Relaxed surfaces of SmRhGe3 (I4mm)

Miller indices refer to the conventional cell with roughly a = 4.3 Å, c = 10.0 Å. A slab's termination, or an adsorbate's site, needn't be the most stable one. Unless it was free, the lattice is the bulk crystal's, which may come from another functional.

A (100) slab (18 Ge, 6 Rh and 6 Sm atoms), relaxed in r2SCAN:
30
Lattice="4.3704 0 0 0 10.0287 0 0 0 26.386" pbc="T T F"
Ge 0 2.585 7.628
Ge 0 7.568 7.598
Ge 2.185 9.162 7.611
Rh 2.185 1.529 7.859
Sm 2.185 4.96 8.048
Ge 2.185 7.652 9.815
Ge 2.185 2.58 9.946
Ge 0 4.187 9.922
Rh 0 6.585 9.918
Sm 0 9.977 9.901
Rh 2.185 1.575 12.128
Ge 0 2.625 12.123
Sm 2.185 4.984 12.113
Ge 0 7.623 12.073
Ge 2.185 9.226 12.068
Ge 2.185 2.609 14.313
Ge 0 4.212 14.318
Rh 0 6.589 14.258
Ge 2.185 7.64 14.263
Sm 0 9.999 14.273
Ge 0 7.594 16.44
Rh 2.185 1.571 16.468
Sm 2.185 4.962 16.485
Ge 2.185 9.201 16.464
Ge 0 2.637 16.571
Sm 0 9.974 18.338
Rh 0 6.544 18.527
Ge 2.185 2.553 18.788
Ge 0 4.148 18.775
Ge 2.185 7.6 18.758

A (101) slab (12 Ge, 4 Rh and 4 Sm atoms), relaxed in r2SCAN with the first 8 atoms held:
20
Lattice="4.3704 0 0 -2.1852 5.4698 0 0 0 30.4216" pbc="T T F"
Ge 0 2.104 12.375
Rh 0 4.278 13.323
Ge 2.185 5.234 13.74
Sm 2.185 1.919 14.679
Ge 0 4.361 15.743
Ge 0 0.358 16.382
Rh 0 2.532 17.329
Ge 2.185 3.488 17.746
Ge 2.185 2.331 7.713
Ge 0 3.761 8.398
Rh 2.185 0.495 9.373
Ge 0 1.472 9.699
Sm 2.185 3.678 10.757
Ge 2.185 0.633 11.752
Sm 2.185 0.173 18.683
Ge 0 2.525 19.729
Ge 2.185 4.097 20.365
Rh 0 0.787 21.359
Ge 2.185 1.628 22.04
Sm 0 3.888 22.295

A (112) slab (18 Ge, 6 Rh and 6 Sm atoms), relaxed in r2SCAN with the first 10 atoms held:
30
Lattice="5.8902 0 0 0 6.1807 0 0 0 29.8584" pbc="T T F"
Ge 0.332 0 12.992
Sm 0.971 3.09 13.386
Ge 4.05 1.545 13.468
Ge 4.05 4.636 13.468
Rh 2.351 0 14.236
Ge 4.601 3.09 15.623
Sm 5.24 0 16.016
Ge 2.429 1.545 16.099
Ge 2.429 4.636 16.099
Rh 0.73 3.09 16.867
Ge 3.475 0 7.804
Ge 1.459 1.594 8.105
Ge 1.459 4.587 8.105
Sm 4.276 3.09 8.435
Rh 5.6 0 8.913
Ge 1.983 3.09 10.32
Ge 5.705 1.51 10.825
Ge 5.705 4.671 10.825
Sm 2.587 0 10.852
Rh 4.027 3.09 11.596
Ge 2.952 0 18.214
Ge 0.779 1.6 18.775
Sm 3.643 3.09 18.756
Ge 0.779 4.581 18.775
Rh 4.996 0 19.359
Sm 2.061 0 21.06
Ge 1.099 3.09 21.199
Ge 4.995 1.352 21.449
Ge 4.995 4.829 21.449
Rh 3.394 3.09 21.654

A (213) slab (21 Ge, 7 Rh and 7 Sm atoms), relaxed in r2SCAN with the first 13 atoms held:
35
Lattice="5.8902 0 0 1.6214 9.6371 0 0 0 26.8062" pbc="T T F"
Ge 5.671 0.037 11.141
Ge 5.671 3.01 11.984
Rh 3.972 1.314 12.301
Sm 2.593 4.519 12.327
Ge 5.671 5.983 12.828
Ge 1.954 7.599 12.792
Ge 5.671 8.956 13.672
Sm 0.971 0.828 14.014
Rh 3.972 7.26 13.989
Ge 4.05 2.292 14.515
Ge 6.222 3.908 14.479
Ge 4.05 5.265 15.359
Rh 2.351 3.568 15.676
Ge 3.018 7.511 7.806
Ge 5.014 9.047 7.933
Ge 1.397 0.963 8.559
Rh 7.178 8.861 8.923
Sm 4.234 2.275 9.232
Ge 1.458 3.732 9.32
Ge 3.617 5.479 9.292
Ge 1.33 6.769 10.182
Rh 5.594 4.983 10.575
Sm 4.192 8.238 10.805
Ge 1.959 1.713 11.071
Sm 6.876 6.755 15.803
Ge 4.624 0.3 16.146
Ge 4.006 8.268 16.165
Sm 5.326 3.16 17.211
Ge 2.425 1.707 17.34
Rh 2.379 9.627 17.286
Ge 2.383 4.355 18.02
Ge 4.362 6.028 18.103
Rh 6.675 6.009 18.575
Sm 5.308 8.848 18.689
Ge 2.428 7.747 18.785
